Relaxed structures from a DFT study of gaseous SiF4; name: silicon tetrafluoride

They can include metastable forms and fragments. An ion may have rearranged or come apart. Learned potentials proposed many of the starting structures.

The cation of SiF4 (4 F and 1 Si atoms, charge +1, doublet), relaxed in ωB97X-D3(BJ):
5
pbc="F F F"
Si 0.02 -0.214 0.009
F 0.108 -1.034 -1.276
F -1.096 0.995 -0.054
F 0.072 -0.925 1.359
F 0.897 1.179 -0.038

The anion of SiF4 (4 F and 1 Si atoms, charge -1, doublet), relaxed in ωB97X-D3(BJ):
5
pbc="F F F"
Si 0.272 0.087 0.13
F 0.026 -1.04 -1.038
F -1.23 0.659 0.463
F 0.276 -1.031 1.396
F 0.656 1.325 -0.952
